Relaxed structures: Pca21 CoAsS(100) on P63/mmc WSe2(0001)

3 cells of CoAsS(100) on 10 of WSe2(0001), with [010] along [1-100]; the film is strained by +3.0% and −0.7% in the plane and −0.3% along its normal. The learned potential PET-MAD placed the film on the substrate, for up to three pairs of terminations. DFT then relaxed up to 6 Å on each side of the interface, with the rest of the substrate held and the rest of the film rigid, and the same atoms of each slab alone.

The interface (48 As, 48 Co, 48 S, 80 Se and 40 W atoms), relaxed in r2SCAN+rVV10:
264
Lattice="0 5.7146 0 -16.4966 0 0 0 0 60.48" pbc="T T F"
Se -14.841 0.946 7.002
Se -11.541 0.946 7.002
Se -8.242 0.946 7.002
Se -4.942 0.946 7.002
Se -1.643 0.946 7.002
Se -16.49 3.803 7.002
Se -13.191 3.803 7.002
Se -9.892 3.803 7.002
Se -6.592 3.803 7.002
Se -3.293 3.803 7.002
W -16.493 1.898 8.665
W -13.194 1.898 8.665
W -9.894 1.898 8.665
W -6.595 1.898 8.665
W -3.296 1.898 8.665
W -14.843 4.755 8.665
W -11.544 4.755 8.665
W -8.245 4.755 8.665
W -4.945 4.755 8.665
W -1.646 4.755 8.665
Se -14.843 0.945 10.325
Se -11.544 0.945 10.325
Se -8.245 0.945 10.325
Se -4.945 0.945 10.325
Se -1.646 0.945 10.325
Se -16.493 3.803 10.325
Se -13.193 3.803 10.325
Se -9.894 3.803 10.325
Se -6.595 3.803 10.325
Se -3.296 3.803 10.325
Se -13.197 1.905 13.641
Se -9.898 1.905 13.641
Se -6.599 1.905 13.641
Se -3.299 1.905 13.641
Se 0 1.905 13.641
Se -14.847 4.762 13.641
Se -11.548 4.762 13.641
Se -8.248 4.762 13.641
Se -4.949 4.762 13.641
Se -1.65 4.762 13.641
W -14.847 0.952 15.308
W -11.548 0.952 15.308
W -8.248 0.952 15.308
W -4.949 0.952 15.308
W -1.65 0.952 15.308
W -13.197 3.81 15.308
W -9.898 3.81 15.308
W -6.599 3.81 15.308
W -3.299 3.81 15.308
W 0 3.81 15.308
Se -13.197 1.905 16.974
Se -9.898 1.905 16.974
Se -6.599 1.905 16.974
Se -3.299 1.905 16.974
Se 0 1.905 16.974
Se -14.847 4.762 16.974
Se -11.548 4.762 16.974
Se -8.248 4.762 16.974
Se -4.949 4.762 16.974
Se -1.65 4.762 16.974
Se -14.847 0.952 20.183
Se -11.548 0.952 20.183
Se -8.248 0.952 20.183
Se -4.949 0.952 20.183
Se -1.65 0.952 20.183
Se -13.197 3.81 20.183
Se -9.898 3.81 20.183
Se -6.599 3.81 20.183
Se -3.299 3.81 20.183
Se 0 3.81 20.183
W -13.197 1.905 21.849
W -9.898 1.905 21.849
W -6.599 1.905 21.849
W -3.299 1.905 21.849
W 0 1.905 21.849
W -14.847 4.762 21.849
W -11.548 4.762 21.849
W -8.248 4.762 21.849
W -4.949 4.762 21.849
W -1.65 4.762 21.849
Se -14.847 0.952 23.516
Se -11.548 0.952 23.516
Se -8.248 0.952 23.516
Se -4.949 0.952 23.516
Se -1.65 0.952 23.516
Se -13.197 3.81 23.516
Se -9.898 3.81 23.516
Se -6.599 3.81 23.516
Se -3.299 3.81 23.516
Se 0 3.81 23.516
Se -9.892 0 26.736
Se -4.938 2.849 26.746
Se -1.65 2.849 26.736
Se -14.836 2.854 26.737
Se -11.543 2.851 26.739
Se -8.237 2.856 26.733
Se -16.489 5.708 26.734
Se -13.19 5.706 26.741
Se -6.583 5.707 26.738
Se -3.296 5.707 26.745
W -16.494 1.902 28.39
W -13.189 1.893 28.404
W -9.888 1.91 28.399
W -6.592 1.895 28.398
W -3.289 1.897 28.412
W -14.842 4.76 28.405
W -11.54 4.751 28.402
W -8.236 4.763 28.394
W -4.944 4.751 28.412
W -1.64 4.751 28.397
Se -9.891 0.003 30.042
Se -14.847 2.848 30.048
Se -0.001 0.006 30.061
Se -11.541 2.849 30.083
Se -4.95 2.839 30.074
Se -8.232 2.866 30.055
Se -1.635 2.854 30.078
Se -13.183 5.7 30.076
Se -6.593 5.711 30.082
Se -3.284 5.696 30.059
S -14.251 1.371 33.077
S -8.77 1.353 33.073
S -3.272 1.394 33.077
As -15.523 4.275 33.077
As -10.059 4.253 33.062
As -4.54 4.289 33.058
Co -16.237 0.635 33.729
Co -10.745 0.619 33.741
Co -5.245 0.64 33.729
Co -13.594 3.337 33.814
Co -8.105 3.334 33.792
Co -2.603 3.352 33.796
S -5.966 2.745 34.125
S -0.464 2.747 34.133
S -11.462 2.73 34.155
As -12.894 5.603 34.226
As -7.398 5.604 34.215
As -1.896 5.62 34.207
As -15.637 5.553 35.747
As -4.637 5.553 35.743
S -14.202 2.719 35.77
S -8.701 2.72 35.761
S -3.203 2.728 35.761
As -10.137 5.545 35.753
Co -16.3 3.36 36.345
Co -10.8 3.355 36.347
Co -5.301 3.362 36.341
Co -13.54 0.597 36.409
Co -8.04 0.595 36.404
Co -2.541 0.602 36.402
S -11.461 1.232 37.023
S -5.962 1.236 37.017
S -0.465 1.238 37.019
As -12.898 4.103 37.043
As -7.399 4.104 37.038
As -1.901 4.109 37.038
S -14.216 1.229 38.498
S -8.717 1.229 38.498
S -3.218 1.229 38.498
As -15.665 4.087 38.488
As -10.166 4.087 38.488
As -4.667 4.087 38.488
Co -16.304 0.588 39.113
Co -10.805 0.588 39.113
Co -5.306 0.588 39.113
Co -13.556 3.352 39.175
Co -8.057 3.352 39.175
Co -2.558 3.352 39.175
S -11.465 2.713 39.791
S -5.966 2.713 39.791
S -0.468 2.713 39.791
As -12.916 5.57 39.802
As -7.417 5.57 39.802
As -1.918 5.57 39.802
S -14.214 2.712 41.262
S -8.715 2.712 41.262
S -3.217 2.712 41.262
As -15.665 5.569 41.252
As -10.166 5.569 41.252
As -4.667 5.569 41.252
Co -13.554 0.59 41.94
Co -8.055 0.59 41.94
Co -2.556 0.59 41.94
Co -16.307 3.352 41.879
Co -10.808 3.352 41.879
Co -5.309 3.352 41.879
S -11.467 1.228 42.555
S -5.968 1.228 42.555
S -0.469 1.228 42.555
As -12.916 4.087 42.565
As -7.417 4.087 42.565
As -1.918 4.087 42.565
S -14.216 1.229 44.027
S -8.717 1.229 44.027
S -3.218 1.229 44.027
As -15.665 4.087 44.017
As -10.166 4.087 44.017
As -4.667 4.087 44.017
Co -16.304 0.588 44.641
Co -10.805 0.588 44.641
Co -5.306 0.588 44.641
Co -13.556 3.352 44.703
Co -8.057 3.352 44.703
Co -2.558 3.352 44.703
S -11.465 2.713 45.32
S -5.966 2.713 45.32
S -0.468 2.713 45.32
As -12.916 5.57 45.331
As -7.417 5.57 45.331
As -1.918 5.57 45.331
S -14.214 2.712 46.791
S -8.715 2.712 46.791
S -3.217 2.712 46.791
As -15.665 5.569 46.781
As -10.166 5.569 46.781
As -4.667 5.569 46.781
Co -16.307 3.352 47.407
Co -10.808 3.352 47.407
Co -5.309 3.352 47.407
Co -13.554 0.59 47.468
Co -8.055 0.59 47.468
Co -2.556 0.59 47.468
S -11.467 1.228 48.083
S -5.968 1.228 48.083
S -0.469 1.228 48.083
As -12.916 4.087 48.094
As -7.417 4.087 48.094
As -1.918 4.087 48.094
As -15.647 4.104 49.542
As -10.149 4.104 49.542
As -4.65 4.104 49.542
S -14.224 1.242 49.558
S -8.725 1.242 49.558
S -3.226 1.242 49.558
Co -16.302 0.599 50.149
Co -10.803 0.599 50.149
Co -5.304 0.599 50.149
Co -13.549 3.349 50.222
Co -8.05 3.349 50.222
Co -2.551 3.349 50.222
S -11.461 2.709 50.802
S -5.962 2.709 50.802
S -0.463 2.709 50.802
As -12.894 5.546 50.816
As -7.395 5.546 50.816
As -1.897 5.546 50.816
S -14.218 2.71 52.426
S -8.719 2.71 52.426
S -3.22 2.71 52.426
As -15.66 5.575 52.364
As -10.162 5.575 52.364
As -4.663 5.575 52.364
Co -16.35 3.31 52.783
Co -10.851 3.31 52.783
Co -5.352 3.31 52.783
Co -13.493 0.59 52.854
Co -7.995 0.59 52.854
Co -2.496 0.59 52.854
As -12.819 4.223 53.491
As -7.321 4.223 53.491
As -1.822 4.223 53.491
S -11.5 1.31 53.567
S -6.001 1.31 53.567
S -0.502 1.31 53.567

The strained slab of Pca21 CoAsS(100) alone (48 As, 48 Co and 48 S atoms), relaxed in r2SCAN+rVV10:
144
Lattice="0 5.7146 0 -16.4966 0 0 0 0 33.6" pbc="T T F"
S -14.244 1.376 6.55
S -8.745 1.376 6.55
S -3.246 1.376 6.55
As -15.546 4.28 6.537
As -10.047 4.28 6.537
As -4.548 4.28 6.537
Co -16.228 0.636 7.241
Co -10.729 0.636 7.241
Co -5.23 0.636 7.241
Co -13.592 3.352 7.3
Co -8.093 3.352 7.3
Co -2.594 3.352 7.3
S -11.445 2.758 7.66
S -5.946 2.758 7.66
S -0.447 2.758 7.66
As -12.891 5.624 7.727
As -7.392 5.624 7.727
As -1.893 5.624 7.727
S -14.191 2.736 9.267
S -8.692 2.736 9.267
S -3.193 2.736 9.267
As -15.629 5.563 9.254
As -10.13 5.563 9.254
As -4.631 5.563 9.254
Co -13.532 0.612 9.914
Co -8.033 0.612 9.914
Co -2.534 0.612 9.914
Co -16.29 3.372 9.854
Co -10.791 3.372 9.854
Co -5.292 3.372 9.854
S -11.452 1.248 10.53
S -5.953 1.248 10.53
S -0.454 1.248 10.53
As -12.889 4.119 10.549
As -7.39 4.119 10.549
As -1.891 4.119 10.549
S -14.206 1.246 12.009
S -8.707 1.246 12.009
S -3.208 1.246 12.009
As -15.655 4.104 11.998
As -10.156 4.104 11.998
As -4.657 4.104 11.998
Co -16.294 0.605 12.623
Co -10.795 0.605 12.623
Co -5.297 0.605 12.623
Co -13.546 3.369 12.685
Co -8.047 3.369 12.685
Co -2.548 3.369 12.685
S -11.455 2.73 13.301
S -5.957 2.73 13.301
S -0.458 2.73 13.301
As -12.906 5.587 13.312
As -7.407 5.587 13.312
As -1.909 5.587 13.312
S -14.204 2.729 14.772
S -8.706 2.729 14.772
S -3.207 2.729 14.772
As -15.655 5.586 14.762
As -10.156 5.586 14.762
As -4.657 5.586 14.762
Co -13.544 0.606 15.45
Co -8.045 0.606 15.45
Co -2.546 0.606 15.45
Co -16.297 3.368 15.389
Co -10.798 3.368 15.389
Co -5.299 3.368 15.389
S -11.457 1.244 16.065
S -5.958 1.244 16.065
S -0.459 1.244 16.065
As -12.906 4.104 16.075
As -7.407 4.104 16.075
As -1.909 4.104 16.075
S -14.206 1.246 17.537
S -8.707 1.246 17.537
S -3.208 1.246 17.537
As -15.655 4.104 17.527
As -10.156 4.104 17.527
As -4.657 4.104 17.527
Co -16.294 0.605 18.152
Co -10.795 0.605 18.152
Co -5.297 0.605 18.152
Co -13.546 3.369 18.214
Co -8.047 3.369 18.214
Co -2.548 3.369 18.214
S -11.455 2.73 18.83
S -5.957 2.73 18.83
S -0.458 2.73 18.83
As -12.906 5.587 18.841
As -7.407 5.587 18.841
As -1.909 5.587 18.841
S -14.204 2.729 20.301
S -8.706 2.729 20.301
S -3.207 2.729 20.301
As -15.655 5.586 20.291
As -10.156 5.586 20.291
As -4.657 5.586 20.291
Co -16.297 3.368 20.917
Co -10.798 3.368 20.917
Co -5.299 3.368 20.917
Co -13.544 0.606 20.979
Co -8.045 0.606 20.979
Co -2.546 0.606 20.979
S -11.457 1.244 21.593
S -5.958 1.244 21.593
S -0.459 1.244 21.593
As -12.906 4.104 21.604
As -7.407 4.104 21.604
As -1.909 4.104 21.604
S -14.214 1.259 23.068
S -8.715 1.259 23.068
S -3.216 1.259 23.068
As -15.637 4.121 23.052
As -10.139 4.121 23.052
As -4.64 4.121 23.052
Co -16.292 0.615 23.659
Co -10.793 0.615 23.659
Co -5.294 0.615 23.659
Co -13.539 3.366 23.733
Co -8.04 3.366 23.733
Co -2.541 3.366 23.733
S -11.451 2.725 24.312
S -5.952 2.725 24.312
S -0.453 2.725 24.312
As -12.884 5.563 24.326
As -7.386 5.563 24.326
As -1.887 5.563 24.326
S -14.208 2.726 25.937
S -8.709 2.726 25.937
S -3.21 2.726 25.937
As -15.65 5.592 25.874
As -10.152 5.592 25.874
As -4.653 5.592 25.874
Co -16.34 3.327 26.293
Co -10.841 3.327 26.293
Co -5.342 3.327 26.293
Co -13.483 0.607 26.364
Co -7.985 0.607 26.364
Co -2.486 0.607 26.364
As -12.809 4.239 27.001
As -7.311 4.239 27.001
As -1.812 4.239 27.001
S -11.49 1.326 27.077
S -5.991 1.326 27.077
S -0.492 1.326 27.077
